Relaxed crystal structures

CeThN3H (P3m1), relaxed in r2SCAN+rVV10:
{"group": "P3m1", "cell": {"a": 3.949, "c": 6.047}, "sites": [["Ce", "1a", 0, 0, 0], ["Th", "1b", "1/3", "2/3", 0.48], ["N", "1a", 0, 0, 0.3614], ["N", "1b", "1/3", "2/3", 0.0685], ["N", "1c", "2/3", "1/3", 0.7025], ["H", "1c", "2/3", "1/3", 0.8718]]}

Th5N6H2 (R-3m), relaxed in r2SCAN+rVV10:
{"group": "R-3m", "cell": {"a": 3.923, "c": 46.691}, "sites": [["Th", "3a", 0, 0, 0], ["Th", "6c", 0, 0, 0.3972], ["Th", "6c", 0, 0, 0.1276], ["N", "6c", 0, 0, 0.3083], ["N", "6c", 0, 0, 0.0757], ["N", "6c", 0, 0, 0.4491], ["H", "6c", 0, 0, 0.1814]]}

Th2H(NH2)N2 (Cm), relaxed in r2SCAN+rVV10:
{"group": "Cm", "cell": {"a": 6.999, "b": 3.943, "c": 7.625, "beta": 104.52}, "sites": [["Th", "2a", 0, 0, 0], ["Th", "2a", 0.4379, 0, 0.3941], ["N", "2a", 0.3499, 0, 0.0778], ["N", "2a", 0.0875, 0, 0.3229], ["N", "2a", 0.8338, 0, 0.6118], ["H", "2a", 0.6194, 0, 0.8671], ["H", "4b", 0.7711, 0.1999, 0.6638]]}

Th2H(NH2)N2 (Cm), relaxed in r2SCAN+rVV10:
{"group": "Cm", "cell": {"a": 6.902, "b": 3.984, "c": 8.233, "beta": 113.76}, "sites": [["Th", "2a", 0, 0, 0], ["Th", "2a", 0.478, 0, 0.6132], ["N", "2a", 0.0769, 0, 0.402], ["N", "2a", 0.631, 0, 0.9278], ["N", "2a", 0.8511, 0, 0.6881], ["H", "2a", 0.3961, 0, 0.1394], ["H", "4b", 0.0024, 0.2016, 0.3225]]}

Th2H(NH2)N2 (Cm), relaxed in r2SCAN+rVV10:
{"group": "Cm", "cell": {"a": 6.901, "b": 4.173, "c": 7.39, "beta": 110.62}, "sites": [["Th", "2a", 0, 0, 0], ["Th", "2a", 0.494, 0, 0.4175], ["N", "2a", 0.371, 0, 0.0849], ["N", "2a", 0.1295, 0, 0.3446], ["N", "2a", 0.9066, 0, 0.6264], ["H", "2a", 0.6265, 0, 0.8663], ["H", "2a", 0.8658, 0, 0.479], ["H", "2a", 0.0661, 0, 0.6702]]}

Th4H3(NH2)N4 (P1), relaxed in r2SCAN+rVV10:
{"group": "P1", "cell": {"a": 6.903, "b": 4.029, "c": 7.324, "alpha": 92.18, "beta": 109.33, "gamma": 88.78}, "sites": [["Th", "1a", 0.004, 0, 0.012], ["Th", "1a", 0.4984, 0.5078, 1.0018], ["Th", "1a", 0.4863, 0.0269, 0.4323], ["Th", "1a", 0.9808, 0.5382, 0.4257], ["N", "1a", 0.3644, 0.0162, 0.0843], ["N", "1a", 0.864, 0.5149, 0.0869], ["N", "1a", 0.1266, 0.0257, 0.3553], ["N", "1a", 0.6179, 0.5227, 0.3485], ["N", "1a", 0.8902, 0.0477, 0.6316], ["H", "1a", 0.3743, 0.5266, 0.6094], ["H", "1a", 0.6071, 0.011, 0.8341], ["H", "1a", 0.1243, 0.5225, 0.8481], ["H", "1a", 0.0476, 0.0706, 0.6769], ["H", "1a", 0.8436, 0.2697, 0.679]]}

Ce2Th3N6H2 (R-3m), relaxed in r2SCAN+rVV10:
{"group": "R-3m", "cell": {"a": 3.869, "c": 46.246}, "sites": [["Th", "3a", 0, 0, 0], ["Th", "6c", 0, 0, 0.3989], ["Ce", "6c", 0, 0, 0.1291], ["N", "6c", 0, 0, 0.3076], ["N", "6c", 0, 0, 0.0779], ["N", "6c", 0, 0, 0.4513], ["H", "6c", 0, 0, 0.1816]]}

CeThN3H (P3m1), relaxed in r2SCAN+rVV10:
{"group": "P3m1", "cell": {"a": 3.973, "c": 5.91}, "sites": [["Th", "1a", 0, 0, 0], ["Ce", "1b", "1/3", "2/3", 0.4881], ["N", "1a", 0, 0, 0.3992], ["N", "1b", "1/3", "2/3", 0.1006], ["N", "1c", "2/3", "1/3", 0.7421], ["H", "1c", "2/3", "1/3", 0.9162]]}

ThNH (F-43m), relaxed in r2SCAN+rVV10:
{"group": "F-43m", "cell": {"a": 5.584}, "sites": [["Th", "4a", 0, 0, 0], ["N", "4c", 0.25, 0.25, 0.25], ["H", "4d", 0.75, 0.75, 0.75]]}

ThNH (Pnma), relaxed in r2SCAN+rVV10:
{"group": "Pnma", "cell": {"a": 7.934, "b": 3.983, "c": 5.649}, "sites": [["Th", "4c", 0.127, 0.25, 0.2852], ["N", "4c", 0.3563, 0.25, 0.0126], ["H", "4c", 0.3984, 0.25, 0.5114]]}

ThNH (P42/mmc), relaxed in r2SCAN+rVV10:
{"group": "P4_2/mmc", "cell": {"a": 3.919, "c": 11.37}, "sites": [["Th", "2a", 0, 0, 0], ["Th", "2f", 0.5, 0.5, 0.25], ["N", "4i", 0, 0.5, 0.1311], ["H", "4i", 0, 0.5, 0.3865]]}
